Relaxed crystal structures

Zr2N (Fd-3m), relaxed in r2SCAN:
{"group": "Fd-3m", "origin": 2, "cell": {"a": 9.208}, "sites": [["Zr", "32e", 0.2465, 0.2465, 0.2465], ["N", "16c", 0, 0, 0]]}

Zr2C (Fd-3m), no spin, relaxed in r2SCAN:
{"group": "Fd-3m", "origin": 2, "cell": {"a": 9.428}, "sites": [["Zr", "32e", 0.2432, 0.2432, 0.2432], ["C", "16c", 0, 0, 0]]}

Zr12N16H (P1), no spin, relaxed in r2SCAN:
{"group": "P1", "cell": {"a": 6.916, "b": 6.861, "c": 6.73, "alpha": 89.69, "beta": 89.99, "gamma": 86.89}, "sites": [["Zr", "1a", 0.375, 0, 0.25], ["Zr", "1a", 0.1485, 0.022, 0.7362], ["Zr", "1a", 0.286, 0.409, -0.0055], ["Zr", "1a", 0.7318, 0.1256, -0.0028], ["Zr", "1a", 0.0106, 0.268, 0.3658], ["Zr", "1a", 0.008, 0.7592, 0.1069], ["Zr", "1a", 0.8784, 0.4993, 0.7466], ["Zr", "1a", 0.6458, 0.5269, 0.2495], ["Zr", "1a", 0.7736, 0.898, 0.4953], ["Zr", "1a", 0.249, 0.6284, 0.4958], ["Zr", "1a", 0.5128, 0.7642, 0.8587], ["Zr", "1a", 0.5121, 0.2636, 0.6067], ["N", "1a", 0.0581, 0.0683, 0.0562], ["N", "1a", 0.4569, 0.9563, 0.5566], ["N", "1a", 0.9409, 0.5792, 0.433], ["N", "1a", 0.5854, 0.4494, 0.9341], ["N", "1a", 0.3149, 0.3159, 0.3043], ["N", "1a", 0.2064, 0.7106, 0.8064], ["N", "1a", 0.825, 0.194, 0.6851], ["N", "1a", 0.6957, 0.8325, 0.1823], ["N", "1a", 0.5623, 0.5695, 0.5545], ["N", "1a", 0.966, 0.4538, 0.0561], ["N", "1a", 0.4386, 0.0776, 0.9334], ["N", "1a", 0.0803, 0.9482, 0.4331], ["N", "1a", 0.8174, 0.8137, 0.8056], ["N", "1a", 0.7056, 0.2102, 0.3074], ["N", "1a", 0.3241, 0.6958, 0.1817], ["N", "1a", 0.1971, 0.3321, 0.6839], ["H", "1a", 0.0342, 0.2154, 0.0168]]}

Zr14N19 (C2/m), relaxed in r2SCAN:
{"group": "C2/m", "cell": {"a": 10.73, "b": 3.248, "c": 26.347, "beta": 100.79}, "sites": [["Zr", "4i", 0.3806, 0, 0.0258], ["Zr", "4i", 0.8143, 0, 0.1242], ["Zr", "4i", 0.5737, 0, 0.1821], ["Zr", "4i", 0.3332, 0, 0.2402], ["Zr", "4i", 0.7645, 0, 0.3361], ["Zr", "4i", 0.5244, 0, 0.3942], ["Zr", "4i", 0.2842, 0, 0.4521], ["N", "2a", 0, 0, 0], ["N", "4i", 0.7623, 0, 0.0441], ["N", "4i", 0.4331, 0, 0.1116], ["N", "4i", 0.1986, 0, 0.1606], ["N", "4i", 0.9488, 0, 0.2061], ["N", "4i", 0.7137, 0, 0.2546], ["N", "4i", 0.3839, 0, 0.3226], ["N", "4i", 0.1492, 0, 0.3714], ["N", "4i", 0.8997, 0, 0.4173], ["N", "4i", 0.6649, 0, 0.4659]]}

Hf6Zr8N19 (C2/m), relaxed in r2SCAN:
{"group": "C2/m", "cell": {"a": 10.67, "b": 3.228, "c": 26.226, "beta": 100.59}, "sites": [["Hf", "4i", 0.3803, 0, 0.0249], ["Hf", "4i", 0.8195, 0, 0.1234], ["Hf", "4i", 0.578, 0, 0.1799], ["Zr", "4i", 0.3376, 0, 0.2389], ["Zr", "4i", 0.7645, 0, 0.3347], ["Zr", "4i", 0.5249, 0, 0.3935], ["Zr", "4i", 0.2848, 0, 0.4519], ["N", "2a", 0, 0, 0], ["N", "4i", 0.7626, 0, 0.044], ["N", "4i", 0.4373, 0, 0.1101], ["N", "4i", 0.2022, 0, 0.1584], ["N", "4i", 0.9535, 0, 0.2042], ["N", "4i", 0.7151, 0, 0.2526], ["N", "4i", 0.3858, 0, 0.3213], ["N", "4i", 0.1501, 0, 0.3704], ["N", "4i", 0.8998, 0, 0.4166], ["N", "4i", 0.6642, 0, 0.4658]]}

Zr7N10 (C2/m), relaxed in r2SCAN:
{"group": "C2/m", "cell": {"a": 10.671, "b": 3.258, "c": 13.553, "beta": 92.69}, "sites": [["Zr", "2a", 0, 0, 0], ["Zr", "4i", 0.6411, 0, 0.1852], ["Zr", "4i", 0.9151, 0, 0.2973], ["Zr", "4i", 0.1887, 0, 0.4079], ["N", "4i", 0.6298, 0, 0.0262], ["N", "4i", 1.0148, 0, 0.1634], ["N", "4i", 0.2774, 0, 0.2542], ["N", "4i", 0.5539, 0, 0.3415], ["N", "4i", 0.8162, 0, 0.4353]]}

Hf5Zr6N15 (C2/m), relaxed in r2SCAN:
{"group": "C2/m", "cell": {"a": 10.689, "b": 3.23, "c": 20.566, "beta": 99.09}, "sites": [["Zr", "4i", 0.3789, 0, 0.0332], ["Zr", "4i", 0.8039, 0, 0.1583], ["Zr", "4i", 0.5591, 0, 0.2334], ["Hf", "4i", 0.3145, 0, 0.3055], ["Hf", "4i", 0.7449, 0, 0.4275], ["Hf", "2d", 0, 0.5, 0.5], ["N", "2a", 0, 0, 0], ["N", "4i", 0.7579, 0, 0.0565], ["N", "4i", 0.4253, 0, 0.1429], ["N", "4i", 0.1871, 0, 0.2058], ["N", "4i", 0.9324, 0, 0.2641], ["N", "4i", 0.6959, 0, 0.325], ["N", "4i", 0.3647, 0, 0.4099], ["N", "4i", 0.1263, 0, 0.4708]]}

Zr14N19 (Cmcm), relaxed in r2SCAN:
{"group": "Cmcm", "cell": {"a": 3.139, "b": 10.484, "c": 49.066}, "sites": [["Zr", "4a", 0, 0, 0], ["Zr", "8f", 0, 0.2626, 0.0346], ["Zr", "8f", 0, 0.0137, 0.0749], ["Zr", "8f", 0, 0.7495, 0.1059], ["Zr", "8f", 0, 0.4908, 0.1425], ["Zr", "8f", 0, 0.7426, 0.1813], ["Zr", "8f", 0, 0.0063, 0.2123], ["Zr", "4c", 0, 0.2613, 0.25], ["N", "8f", 0, 0.6425, 0.0097], ["N", "8f", 0, 0.9006, 0.0388], ["N", "8f", 0, 0.6489, 0.0647], ["N", "8f", 0, 0.3851, 0.0933], ["N", "8f", 0, 0.1105, 0.1165], ["N", "8f", 0, 0.8522, 0.1442], ["N", "8f", 0, 0.1053, 0.1709], ["N", "8f", 0, 0.3732, 0.1977], ["N", "8f", 0, 0.6445, 0.2227], ["N", "4c", 0, 0.8999, 0.25]]}
